Relaxed structures from a DFT study of the aqueous equilibrium [Ru(C4H4O6)(H2O)4]⁺ ⇌ [Ru(C4H3O6)(H2O)3] + H2O + H⁺; ligand, in any protonation state: L-tartrate

They can include metastable forms and fragments. Learned potentials proposed many of the starting structures.

A dissolved species (4 C, 12 H, 10 O and 1 Ru atoms, charge +1, doublet), relaxed in B3LYP-D4 in a continuum of water:
27
pbc="F F F"
Ru -0.946 -0.211 -0.705
O 2.351 -2.027 1.461
C 2.146 -0.868 2.066
O 2.88 -0.455 2.942
C 0.903 -0.111 1.57
O 0.28 -0.914 0.603
C 1.312 1.282 1.073
O 2.133 1.125 -0.09
C 0.091 2.175 0.763
O -0.825 1.707 -0.014
O 0.038 3.312 1.246
H 0.252 0.034 2.453
H 1.886 1.776 1.868
O -2.548 -0.474 0.575
O 0.607 0.144 -1.999
O -2.298 0.479 -2.17
O -1.124 -2.187 -1.48
H 1.617 -2.128 0.804
H 2.614 1.951 -0.26
H -2.919 0.347 0.946
H -3.296 -0.996 0.235
H 0.953 -0.651 -2.44
H 1.35 0.536 -1.456
H -2.266 1.432 -2.366
H -2.305 0.018 -3.026
H -2.023 -2.431 -1.762
H -0.86 -2.868 -0.838

A dissolved species (4 C, 14 H, 11 O and 1 Ru atoms, charge +1, doublet), relaxed in B3LYP-D4 in a continuum of water:
30
pbc="F F F"
Ru 0.002 -1.102 1.613
O -0.928 3.11 -2.455
C -1.058 1.932 -1.869
O -1.641 1.778 -0.807
C -0.382 0.799 -2.643
O -1.075 -0.409 -2.477
C 1.123 0.666 -2.23
O 1.868 1.79 -2.611
C 1.223 0.407 -0.726
O 1.818 1.225 -0.006
O 0.596 -0.64 -0.331
H -0.395 1.062 -3.71
H 1.492 -0.228 -2.76
O -1.746 -0.05 1.168
O 1.764 -2.165 1.904
O -0.954 -2.78 0.778
O -0.635 -1.487 3.39
O 1.027 0.545 2.402
H -1.329 3.811 -1.904
H -0.795 -0.8 -1.624
H 2.126 2.262 -1.798
H -2.037 0.519 1.901
H -1.665 0.551 0.378
H 1.659 -3.084 2.207
H 2.389 -1.744 2.521
H -1.873 -2.593 0.517
H -1.002 -3.551 1.37
H -1.449 -2.018 3.365
H 0.445 1.196 2.83
H 1.431 0.997 1.607

A dissolved species (4 C, 10 H, 9 O and 1 Ru atoms, charge +1, doublet), relaxed in B3LYP-D4 in a continuum of water:
24
pbc="F F F"
Ru -0.205 0.105 1.138
O -0.041 -1.761 0.348
C 0.737 -1.784 -0.692
O 0.915 -2.768 -1.408
C 1.406 -0.424 -0.987
O 1.45 0.336 0.196
C 0.624 0.353 -2.077
O 0.737 -0.171 -3.375
C -0.845 0.576 -1.71
O -1.272 0.621 -0.549
O -1.684 0.767 -2.688
H 2.422 -0.589 -1.377
H 1.062 1.366 -2.101
O 0.794 -0.469 2.884
O -2.025 -0.248 2.158
O -0.249 2.087 1.878
H 0.531 -1.122 -3.376
H -1.228 0.659 -3.551
H 1.404 0.2 3.241
H 1.322 -1.28 2.779
H -1.99 -0.283 3.129
H -2.553 -1.011 1.868
H -0.417 2.172 2.832
H -0.895 2.668 1.44

A dissolved species (4 C, 12 H, 10 O and 1 Ru atoms, charge +1, doublet), relaxed in B3LYP-D4 in a continuum of water:
27
pbc="F F F"
Ru -0.634 -0.9 -0.475
O -0.418 3.438 -0.164
C 0.816 3.012 0.058
O 1.71 3.764 0.392
C 1.01 1.502 -0.153
O -0.218 0.974 -0.578
C 1.561 0.865 1.13
O 0.555 0.956 2.145
C 1.992 -0.602 0.918
O 1.155 -1.411 0.362
O 3.109 -0.963 1.307
H 1.786 1.394 -0.935
H 2.452 1.428 1.439
O 0.224 -1.276 -2.311
O -1.216 -2.912 -0.288
O -1.504 -0.529 1.381
O -2.513 -0.512 -1.406
H -0.945 2.642 -0.426
H 0.96 0.816 3.015
H -0.324 -1.746 -2.964
H 1.087 -1.727 -2.284
H -1.917 -3.236 -0.88
H -0.512 -3.582 -0.284
H -0.829 -0.01 1.901
H -1.692 -1.339 1.887
H -2.485 0.238 -2.025
H -3.208 -0.285 -0.764

A dissolved species (4 C, 12 H, 10 O and 1 Ru atoms, charge +1, doublet), relaxed in B3LYP-D4 in a continuum of water:
27
pbc="F F F"
Ru -0.287 -1.393 0.055
O -0.238 -0.625 1.946
C -0.429 0.654 1.997
O -0.476 1.301 3.046
C -0.591 1.345 0.63
O -0.73 0.41 -0.419
C 0.621 2.266 0.385
O 1.811 1.525 0.578
C 0.557 2.847 -1.027
O -0.497 3.641 -1.186
O 1.375 2.62 -1.893
H -1.488 1.984 0.679
H 0.567 3.105 1.097
O 0.238 -3.381 0.582
O -0.435 -2.12 -1.95
O -2.288 -1.85 0.361
O 1.725 -1.005 -0.179
H 0.385 -2.517 -2.289
H 1.926 -0.054 0.056
H 0.14 -3.631 1.516
H -2.619 -2.652 -0.08
H 2.588 2.102 0.515
H -0.662 -1.42 -2.587
H -0.517 3.997 -2.096
H 2.044 -1.146 -1.087
H -0.154 -4.1 0.058
H -2.565 -1.903 1.292

A dissolved species (4 C, 12 H, 10 O and 1 Ru atoms, charge +1, doublet), relaxed in B3LYP-D4 in a continuum of water:
27
pbc="F F F"
Ru 1.109 -0.693 -0.511
O 1.028 1.196 -1.28
C 0.441 2.051 -0.506
O 0.299 3.244 -0.784
C -0.096 1.477 0.816
O 0.309 0.14 1.018
C -1.632 1.579 0.831
O -2.202 0.887 -0.278
C -2.173 0.989 2.137
O -1.844 1.407 3.229
O -3.031 -0.013 2.005
H 0.284 2.11 1.637
H -1.92 2.64 0.809
O -0.746 -1.094 -1.323
O 3.014 -0.274 0.195
O 2.002 -1.604 -2.209
O 1.216 -2.614 0.424
H -2.763 1.482 -0.799
H -3.166 -0.186 1.048
H -1.406 -0.402 -1.044
H -1.115 -1.954 -1.058
H 3.451 0.49 -0.222
H 3.649 -1.01 0.173
H 1.763 -1.233 -3.075
H 1.921 -2.57 -2.289
H 0.965 -3.358 -0.15
H 0.642 -2.687 1.205

A dissolved species (4 C, 14 H, 11 O and 1 Ru atoms, charge +1, doublet), relaxed in B3LYP-D4 in a continuum of water:
30
pbc="F F F"
Ru 1.584 -0.949 -1.086
O 0.182 0.51 -0.97
C 0.167 1.42 -0.065
O 1.148 1.864 0.551
C -1.235 1.904 0.313
O -1.178 2.863 1.341
C -2.059 0.661 0.722
O -1.322 -0.155 1.611
C -3.382 1.056 1.361
O -3.704 0.681 2.471
O -4.128 1.818 0.577
H -1.707 2.341 -0.582
H -2.298 0.099 -0.197
O 2.278 -0.289 -2.751
O 0.749 -1.716 0.734
O 3.037 0.12 -0.021
O 2.887 -2.589 -1.115
O 0.123 -2.026 -2.163
H 3.191 0.026 -2.637
H 0.331 -2.103 -3.111
H 3.497 -2.652 -0.359
H 3.386 -0.365 0.746
H -0.066 -1.246 1.05
H -0.263 2.878 1.676
H -1.869 -0.352 2.393
H 2.469 -3.464 -1.205
H -0.747 -1.59 -2.124
H -4.971 2.039 1.02
H 2.534 0.903 0.338
H 1.37 -1.689 1.481

A dissolved species (4 C, 10 H, 9 O and 1 Ru atoms, charge +1, doublet), relaxed in B3LYP-D4 in a continuum of water:
24
pbc="F F F"
Ru 1.039 0.196 0.104
O -0.15 0.913 1.535
C -1.292 0.286 1.672
O -2.149 0.611 2.48
C -1.511 -0.872 0.689
O -0.205 -1.426 0.433
C -2.145 -0.416 -0.641
O -3.51 -0.168 -0.43
C -1.476 0.784 -1.344
O -0.188 0.954 -1.267
O -2.192 1.522 -2.016
H -2.15 -1.64 1.143
H -2.004 -1.261 -1.346
O 2.233 -0.587 -1.412
O 2.352 -0.508 1.535
O 2.227 1.911 -0.102
H -0.236 -2.136 -0.236
H -3.782 0.507 -1.078
H 2.276 -1.556 -1.491
H 3.146 -0.254 -1.469
H 3.306 -0.414 1.372
H 2.198 -1.408 1.873
H 1.853 2.554 -0.731
H 2.36 2.404 0.727

A dissolved species (4 C, 12 H, 10 O and 1 Ru atoms, charge +1, doublet), relaxed in B3LYP-D4 in a continuum of water:
27
pbc="F F F"
Ru -1.222 -0.118 -0.346
O 1.617 1.82 -1.512
C 2.203 1.035 -0.781
O 3.375 1.358 -0.26
C 1.674 -0.361 -0.419
O 0.482 -0.668 -1.062
C 1.608 -0.547 1.12
O 2.924 -0.505 1.641
C 0.726 0.495 1.828
O -0.431 0.745 1.334
O 1.17 1.037 2.849
H 2.451 -1.066 -0.772
H 1.152 -1.536 1.295
O -3.134 0.474 0.337
O -1.465 -1.89 0.693
O -1.041 1.682 -1.337
O -2.133 -0.928 -2.09
H -3.805 0.687 -0.334
H -1.281 -1.847 1.648
H -1.497 -1.385 -2.668
H -0.074 1.846 -1.518
H 2.87 0.006 2.474
H -2.836 -1.578 -1.913
H -3.15 1.197 0.987
H -2.329 -2.327 0.59
H -1.489 1.684 -2.201
H 3.638 0.689 0.421

A dissolved species with 12 outer waters (4 C, 36 H, 22 O and 1 Ru atoms, charge +1, doublet), relaxed in B3LYP-D4 in a continuum of water:
63
pbc="F F F"
Ru -0.19 -0.248 0.491
O -0.08 0.534 2.391
C -0.296 1.806 2.449
O -0.437 2.427 3.511
C -0.368 2.528 1.096
O -0.509 1.616 0.031
C 0.9 3.392 0.917
O 2.04 2.603 1.204
C 0.946 3.926 -0.514
O -0.132 4.599 -0.846
O 1.893 3.725 -1.259
H -1.232 3.21 1.126
H 0.836 4.254 1.604
O 0.228 -2.221 1.028
O -0.467 -0.872 -1.533
O -2.193 -0.588 0.808
O 1.842 0.042 0.32
H 0.209 -1.496 -1.923
H 2.09 0.97 0.559
H -0.136 -2.498 1.925
H -2.555 -1.326 0.259
H 2.848 3.123 1.07
H -0.516 -0.078 -2.123
H -0.223 4.671 -1.857
H 2.286 -0.209 -0.54
H 0 -2.942 0.386
H -2.462 -0.727 1.762
O -0.526 1.607 -2.697
H 0.44 1.584 -2.915
H -0.552 1.817 -1.733
O 2.969 -0.763 -1.934
H 2.445 -1.575 -2.147
H 3.896 -1.038 -1.876
O -2.842 -1.013 3.343
H -3.775 -1.166 3.557
H -2.496 -0.384 4.032
O 1.194 -2.731 -2.467
H 0.741 -3.417 -1.929
H 1.003 -2.936 -3.415
O -0.643 4.34 -3.371
H 0.061 4.522 -4.013
H -0.674 3.357 -3.289
O -0.456 -4.14 -0.753
H -0.547 -5.053 -0.44
H -1.367 -3.808 -0.923
O 0.742 -3.214 -5.125
H 0.345 -2.441 -5.557
H 0.109 -3.932 -5.287
O -2.635 -2.481 -1.09
H -1.985 -1.891 -1.536
H -3.412 -2.519 -1.668
O 0.741 -0.869 4.614
H 1.698 -0.858 4.757
H 0.576 -0.311 3.818
O -1.691 0.587 5.226
H -1.289 1.319 4.705
H -0.923 0.011 5.403
O 2.168 1.607 -3.153
H 2.51 0.776 -2.755
H 2.3 2.293 -2.473
O -0.737 -2.855 3.4
H -1.578 -2.346 3.409
H -0.134 -2.299 3.945

A dissolved species with 12 outer waters (4 C, 36 H, 22 O and 1 Ru atoms, charge +1, doublet), relaxed in B3LYP-D4 in a continuum of water:
63
pbc="F F F"
Ru -0.015 -0.486 0.128
O 3.104 1.299 -0.726
C 3.557 0.489 0.067
O 4.683 0.746 0.715
C 2.901 -0.868 0.37
O 1.774 -1.086 -0.407
C 2.651 -1.031 1.895
O 3.9 -1.053 2.564
C 1.754 0.07 2.472
O 0.68 0.358 1.854
O 2.11 0.644 3.52
H 3.665 -1.627 0.114
H 2.122 -1.99 2.026
O -1.906 0.162 0.658
O -0.389 -2.223 1.149
O 0.399 1.323 -0.816
O -0.863 -1.297 -1.656
H -2.493 0.699 0.054
H -0.734 -2.077 2.085
H -0.114 -1.58 -2.256
H 1.387 1.402 -0.853
H 3.788 -0.523 3.378
H -1.326 -2.142 -1.422
H -1.987 0.531 1.578
H -0.968 -2.858 0.661
H 0.09 1.446 -1.765
H 4.82 0.071 1.427
O -2.028 0.946 3.219
H -1.317 1.59 3.465
H -2.852 1.287 3.597
O 0.1 2.585 3.698
H 0.183 3.184 4.456
H 0.861 1.957 3.751
O -1.618 -3.707 -0.736
H -0.929 -4.169 -1.284
H -2.446 -4.199 -0.842
O 1.384 -2.011 -2.872
H 1.777 -1.673 -2.028
H 1.535 -1.305 -3.549
O -2.597 0.372 -3.071
H -2.075 -0.311 -2.595
H -3.008 0.893 -2.344
O -2.699 4.049 0.171
H -1.782 3.871 0.51
H -2.599 4.769 -0.47
O -0.19 3.46 1.009
H -0.084 3.157 1.937
H 0.026 2.686 0.451
O 0.464 -4.572 -2.24
H 0.274 -5.113 -3.021
H 0.81 -3.721 -2.593
O -3.506 1.69 -0.813
H -3.25 2.604 -0.505
H -4.436 1.575 -0.563
O 1.63 0.115 -4.576
H 1.378 -0.053 -5.496
H 0.925 0.705 -4.217
O -0.289 1.675 -3.339
H -0.383 2.605 -3.597
H -1.205 1.278 -3.37
O -1.187 -1.666 3.579
H -1.91 -2.207 3.929
H -1.544 -0.746 3.533

A dissolved species with 12 outer waters (4 C, 38 H, 23 O and 1 Ru atoms, charge +1, doublet), relaxed in B3LYP-D4 in a continuum of water:
66
pbc="F F F"
Ru 1.27 -0.244 -0.819
O -0.078 1.258 -0.433
C -0.111 1.91 0.668
O 0.847 2.122 1.433
C -1.499 2.399 1.085
O -1.45 3.024 2.348
C -2.459 1.186 1.076
O -1.918 0.041 1.698
C -3.809 1.585 1.673
O -4.239 1.1 2.714
O -4.424 2.49 0.956
H -1.855 3.115 0.325
H -2.639 0.926 0.023
O 1.956 0.672 -2.402
O 0.439 -1.207 0.853
O 2.759 0.673 0.362
O 2.481 -1.891 -1.138
O -0.313 -1.092 -1.908
H 2.898 0.895 -2.291
H -0.184 -2.043 -2.189
H 3.45 -1.749 -0.956
H 3.275 0.083 0.973
H -0.42 -0.822 1.145
H -0.538 2.926 2.678
H -1.866 0.151 2.683
H 2.439 -2.259 -2.064
H -0.587 -0.598 -2.733
H -5.323 2.799 1.346
H 2.236 1.308 0.922
H 1.009 -1.322 1.668
O -2.032 0.281 4.401
H -2.917 0.661 4.253
H -1.505 1.011 4.761
O -6.674 3.369 1.859
H -7.4 3.161 1.25
H -6.842 2.826 2.671
O -6.587 1.767 4.041
H -7.185 1.004 4.067
H -5.761 1.435 3.622
O 4.748 1.128 -1.497
H 4.16 1.251 -0.721
H 5.365 1.875 -1.492
O 4.35 -0.945 1.826
H 4.794 -1.263 1.003
H 5.026 -0.471 2.334
O 1.954 -1.572 2.986
H 1.898 -2.488 3.296
H 2.87 -1.466 2.64
O 5.099 -1.453 -0.722
H 5.749 -2.014 -1.17
H 5.194 -0.542 -1.097
O -0.074 -3.613 -2.724
H 0.823 -3.537 -3.124
H 0.03 -4.223 -1.977
O 1.643 -0.444 -4.746
H 2.178 0.012 -5.413
H 1.808 0.035 -3.873
O -0.973 0.125 -4.189
H -0.109 -0.068 -4.624
H -1.631 -0.389 -4.682
O 2.35 -2.808 -3.658
H 3.116 -3.251 -4.052
H 2.173 -1.995 -4.2
O -2.612 -1.878 -0.356
H -2.52 -1.407 0.491
H -1.853 -1.552 -0.881

A dissolved species (4 C, 9 H, 9 O and 1 Ru atoms, doublet), relaxed in B3LYP-D4 in a continuum of water:
23
pbc="F F F"
Ru -0.275 0.951 0.245
O 1.695 0.65 -0.174
C 1.872 -0.318 -1.022
O 2.976 -0.696 -1.415
C 0.555 -0.971 -1.483
O -0.484 -0.019 -1.397
C 0.196 -2.191 -0.605
O 1.059 -3.27 -0.887
C 0.158 -1.916 0.91
O -0.233 -0.765 1.332
O 0.45 -2.849 1.671
H 0.663 -1.324 -2.521
H -0.848 -2.449 -0.874
O -2.371 1.166 0.562
O -0.265 2.804 -0.773
O 0.075 2.065 2.025
H 0.49 1.581 2.759
H -1.131 3.09 -1.112
H -2.69 0.78 1.395
H 1.152 -3.774 -0.058
H -2.7 2.082 0.553
H -0.684 2.541 2.404
H 0.339 2.833 -1.536

A dissolved species (4 C, 11 H, 10 O and 1 Ru atoms, doublet), relaxed in B3LYP-D4 in a continuum of water:
26
pbc="F F F"
Ru -0.518 -0.883 -0.827
O -0.96 1.005 -1.496
C -0.138 1.91 -1.076
O -0.219 3.106 -1.379
C 0.975 1.404 -0.142
O 1.055 -0.003 -0.123
C 0.746 1.961 1.278
O -0.519 1.655 1.823
C 1.863 1.463 2.205
O 3.048 1.613 1.977
O 1.437 0.864 3.309
H 1.927 1.829 -0.506
H 0.852 3.058 1.237
O 0.076 -2.824 -0.135
O -2.2 -1.852 -1.738
O 0.516 -1.238 -2.669
O -1.557 -0.528 0.808
H -0.594 -3.269 0.412
H 0.473 -2.146 -3.012
H -1.502 -1.282 1.416
H -2.426 -2.729 -1.386
H -0.893 0.79 1.462
H 0.875 -2.792 0.418
H 0.452 0.888 3.287
H -3.027 -1.342 -1.739
H 0.257 -0.657 -3.404

A dissolved species (4 C, 9 H, 9 O and 1 Ru atoms, doublet), relaxed in B3LYP-D4 in a continuum of water:
23
pbc="F F F"
Ru 0.689 -0.649 0.282
O 0.694 -0.029 -1.659
C 0.297 1.203 -1.778
O 0.202 1.795 -2.854
C -0.067 1.858 -0.433
O 0.679 1.243 0.596
C -1.573 1.705 -0.122
O -2.337 2.543 -0.961
C -2.105 0.261 -0.18
O -1.337 -0.707 0.183
O -3.285 0.094 -0.516
H 0.16 2.935 -0.475
H -1.687 2.009 0.938
O 2.805 -0.662 0.352
O 0.754 -2.726 -0.183
O 0.661 -1.148 2.353
H -3.191 2.094 -1.097
H 3.2 -1.376 0.882
H 3.233 -0.707 -0.52
H 0.933 -3.337 0.552
H -0.02 -3.082 -0.652
H 1.422 -1.671 2.659
H -0.127 -1.644 2.632

A dissolved species (4 C, 9 H, 9 O and 1 Ru atoms, doublet), relaxed in B3LYP-D4 in a continuum of water:
23
pbc="F F F"
Ru 0.517 0.392 0.723
O -1.41 -0.2 1.011
C -1.729 -1.21 0.256
O -2.844 -1.732 0.24
C -0.571 -1.688 -0.64
O 0.655 -1.373 -0.016
C -0.619 -1.01 -2.028
O -1.685 -1.527 -2.793
C -0.679 0.529 -1.998
O -0.064 1.165 -1.063
O -1.271 1.1 -2.923
H -0.651 -2.776 -0.795
H 0.353 -1.248 -2.505
O 0.28 2.324 1.585
O 2.554 0.878 0.337
O 1.102 -0.352 2.618
H 1.752 0.192 3.095
H 3.094 1.052 1.128
H 0.79 2.518 2.39
H -1.984 -0.804 -3.375
H -0.632 2.613 1.758
H 0.363 -0.491 3.236
H 2.68 1.65 -0.241

A dissolved species (4 C, 11 H, 10 O and 1 Ru atoms, doublet), relaxed in B3LYP-D4 in a continuum of water:
26
pbc="F F F"
Ru 0.832 -0.969 -0.596
O -0.691 -1.392 0.689
C -1.593 -0.465 0.748
O -2.589 -0.533 1.476
C -1.357 0.75 -0.159
O -0.138 0.65 -0.866
C -1.416 2.098 0.604
O -2.746 2.574 0.663
C -0.812 2.064 2.028
O 0.34 1.566 2.19
O -1.511 2.568 2.936
H -2.196 0.774 -0.88
H -0.791 2.794 0.015
O 2.397 -0.471 -1.972
O 1.971 -2.707 -0.157
O 1.899 0.033 0.879
O -0.193 -2.03 -2.057
H -2.878 2.826 1.6
H 2.071 -0.134 -2.824
H 2.985 0.225 -1.63
H 2.67 -2.948 -0.788
H 1.481 -3.522 0.044
H 1.259 0.666 1.374
H 2.251 -0.575 1.551
H -0.097 -1.711 -2.972
H -1.148 -2.133 -1.897

A dissolved species (4 C, 11 H, 10 O and 1 Ru atoms, doublet), relaxed in B3LYP-D4 in a continuum of water:
26
pbc="F F F"
Ru 0.667 -0.097 1.153
O -0.971 1.058 0.79
C -1.724 0.608 -0.163
O -2.76 1.171 -0.532
C -1.252 -0.694 -0.825
O -0.026 -1.143 -0.285
C -1.141 -0.583 -2.368
O -2.378 -0.898 -2.975
C -0.642 0.787 -2.886
O 0.403 1.288 -2.376
O -1.307 1.302 -3.813
H -2.035 -1.45 -0.631
H -0.377 -1.327 -2.659
O 2.328 -1.42 1.44
O 1.79 0.911 -0.274
O -0.457 -1.095 2.588
O 1.501 1.162 2.644
H -2.526 -0.18 -3.624
H 2.71 -1.403 2.334
H 3.067 -1.22 0.841
H 2.041 1.804 0.018
H 1.223 1.031 -1.121
H 0.015 -1.416 3.376
H -1.239 -0.608 2.906
H 2.208 0.792 3.199
H 0.886 1.619 3.242

A dissolved species (4 C, 11 H, 10 O and 1 Ru atoms, doublet), relaxed in B3LYP-D4 in a continuum of water:
26
pbc="F F F"
Ru 0.817 -0.946 -0.525
O -0.922 -1.278 0.482
C -1.779 -0.314 0.372
O -2.89 -0.329 0.912
C -1.333 0.878 -0.485
O -0.022 0.706 -0.983
C -1.444 2.234 0.262
O -2.726 2.799 0.069
C -1.129 2.169 1.775
O -0.064 1.597 2.151
O -1.957 2.719 2.536
H -2.038 0.942 -1.334
H -0.673 2.881 -0.193
O 2.578 -0.491 -1.66
O 1.78 -2.74 0.077
O 1.657 0.056 1.087
O -0.017 -1.958 -2.139
H -3.019 3.063 0.965
H 3.206 0.065 -1.166
H 3.089 -1.272 -1.934
H 2.744 -2.708 0.197
H 1.417 -3.198 0.854
H 0.959 0.692 1.491
H 1.929 -0.545 1.8
H -0.76 -2.547 -1.918
H 0.596 -2.472 -2.692

A dissolved species (4 C, 9 H, 9 O and 1 Ru atoms, doublet), relaxed in B3LYP-D4 in a continuum of water:
23
pbc="F F F"
Ru 0.544 0.799 -0.441
O -1.485 0.941 -0.55
C -2.07 0.313 0.426
O -3.292 0.248 0.569
C -1.083 -0.369 1.39
O 0.139 0.34 1.376
C -0.819 -1.836 0.981
O -1.949 -2.632 1.257
C -0.365 -2.033 -0.479
O 0.37 -1.134 -1.036
O -0.678 -3.091 -1.04
H -1.506 -0.375 2.407
H 0.045 -2.161 1.594
O 0.889 1.37 -2.466
O 2.658 0.611 -0.255
O 0.713 2.85 0.043
H 2.95 -0.288 -0.026
H -0.026 3.188 0.578
H 1.812 1.545 -2.718
H -1.953 -3.347 0.595
H 0.528 0.777 -3.147
H 1.522 3.091 0.528
H 3.056 1.193 0.414

A dissolved species (4 C, 13 H, 11 O and 1 Ru atoms, doublet), relaxed in B3LYP-D4 in a continuum of water:
29
pbc="F F F"
Ru -0.826 0.609 -1.337
O 0.932 0.245 -0.321
C 1.435 -0.914 -0.147
O 1.242 -1.912 -0.872
C 2.328 -1.049 1.09
O 2.551 -2.412 1.387
C 1.76 -0.301 2.331
O 2.371 0.966 2.474
C 0.229 -0.144 2.269
O -0.452 -1.181 2.054
O -0.23 1.025 2.399
H 3.284 -0.548 0.848
H 1.999 -0.933 3.204
O 0.138 1.886 -2.411
O -1.226 2 0.14
O -1.844 -0.822 -0.146
O -2.676 1.016 -2.303
O -0.414 -0.932 -2.655
H -0.465 2.383 -2.99
H -2.587 1.307 -3.228
H -1.428 -0.992 0.753
H 0.209 -1.524 -2.134
H -2.161 2.248 0.23
H 1.631 1.605 2.507
H 2.287 -2.92 0.599
H -1.185 -1.461 -2.919
H -0.918 1.677 1.041
H -2.784 -0.631 0.004
H -3.202 1.709 -1.867

A dissolved species (4 C, 11 H, 10 O and 1 Ru atoms, doublet), relaxed in B3LYP-D4 in a continuum of water:
26
pbc="F F F"
Ru -0.198 1.234 -0.589
O -0.024 -0.604 -1.502
C 0.605 -1.61 -1.026
O 0.694 -2.708 -1.6
C 1.309 -1.456 0.333
O 1.737 -2.727 0.797
C 0.436 -0.786 1.428
O 0.2 0.558 1.203
C -0.849 -1.592 1.682
O -0.677 -2.878 1.951
O -1.972 -1.112 1.677
H 2.175 -0.79 0.179
H 1.017 -0.895 2.365
O -0.437 3.179 0.274
O 1.626 1.716 -1.059
O -2.278 0.819 -0.187
O -0.902 2.009 -2.461
H 1.678 -3.325 0.024
H 0.265 -3.133 1.772
H -0.479 3.141 1.246
H 0.319 3.761 0.079
H 2.11 0.952 -1.412
H -2.303 0.154 0.547
H -2.761 1.596 0.14
H -0.728 2.953 -2.615
H -0.565 1.544 -3.247

A dissolved species (4 C, 9 H, 9 O and 1 Ru atoms, doublet), relaxed in B3LYP-D4 in a continuum of water:
23
pbc="F F F"
Ru 0.541 0.818 -0.332
O -1.478 0.895 -0.594
C -2.113 0.231 0.324
O -3.34 0.117 0.367
C -1.181 -0.422 1.36
O 0.013 0.327 1.445
C -0.834 -1.876 0.967
O -1.953 -2.714 1.146
C -0.259 -2.046 -0.452
O 0.481 -1.115 -0.948
O -0.484 -3.112 -1.04
H -1.682 -0.45 2.341
H -0.011 -2.175 1.646
O 1.011 1.42 -2.32
O 2.63 0.699 0.09
O 0.608 2.869 0.18
H 3.179 1.344 -0.389
H -0.227 3.208 0.548
H 1.936 1.651 -2.51
H -1.876 -3.424 0.483
H 0.727 0.817 -3.028
H 1.296 3.106 0.826
H 3.017 -0.171 -0.109

A dissolved species with 12 outer waters (4 C, 33 H, 21 O and 1 Ru atoms, doublet), relaxed in B3LYP-D4 in a continuum of water:
59
pbc="F F F"
Ru 0.282 0.153 -0.362
O -0.431 1.166 -1.997
C -0.541 2.447 -1.8
O -0.909 3.245 -2.661
C -0.194 2.868 -0.364
O 0.767 1.976 0.168
C -1.456 2.849 0.532
O -2.319 3.905 0.18
C -2.213 1.511 0.537
O -1.537 0.416 0.522
O -3.449 1.539 0.614
H 0.201 3.895 -0.366
H -1.089 2.974 1.569
O 2.078 -0.14 -1.349
O -0.305 -1.736 -0.98
O 1.066 -0.745 1.408
H -3.229 3.58 0.307
H 2.729 -0.653 -0.809
H 1.959 -0.591 -2.241
H -0.23 -2.477 -0.327
H -1.203 -1.804 -1.418
H 2.007 -1.048 1.261
H 0.56 -1.515 1.713
O 3.316 2.776 -0.315
H 2.386 2.466 -0.166
H 3.49 2.588 -1.249
O 1.645 -1.242 -3.711
H 0.683 -1.074 -3.888
H 1.734 -2.206 -3.678
O -2.152 -1.893 2.013
H -1.982 -1.09 1.475
H -1.527 -2.562 1.667
O 3.55 -1.18 0.653
H 4.11 -1.963 0.756
H 4.09 -0.383 0.937
O 3.766 2.012 3.679
H 3.886 1.455 4.463
H 2.811 1.906 3.431
O -0.969 -0.493 -4.081
H -1.604 -1.056 -3.592
H -0.814 0.244 -3.446
O -2.632 -1.852 -2.227
H -2.955 -2.751 -2.386
H -3.349 -1.395 -1.702
O -4.694 -2.571 1.287
H -3.763 -2.397 1.583
H -4.683 -3.477 0.942
O -4.55 -0.689 -0.738
H -4.683 -1.374 -0.039
H -4.19 0.085 -0.251
O -0.289 -3.719 0.865
H -0.66 -4.559 0.552
H 0.539 -3.955 1.312
O 1.178 1.676 2.879
H 1.051 2.012 1.962
H 1.113 0.714 2.727
O 4.788 1.073 1.288
H 4.316 1.691 0.677
H 4.501 1.365 2.186
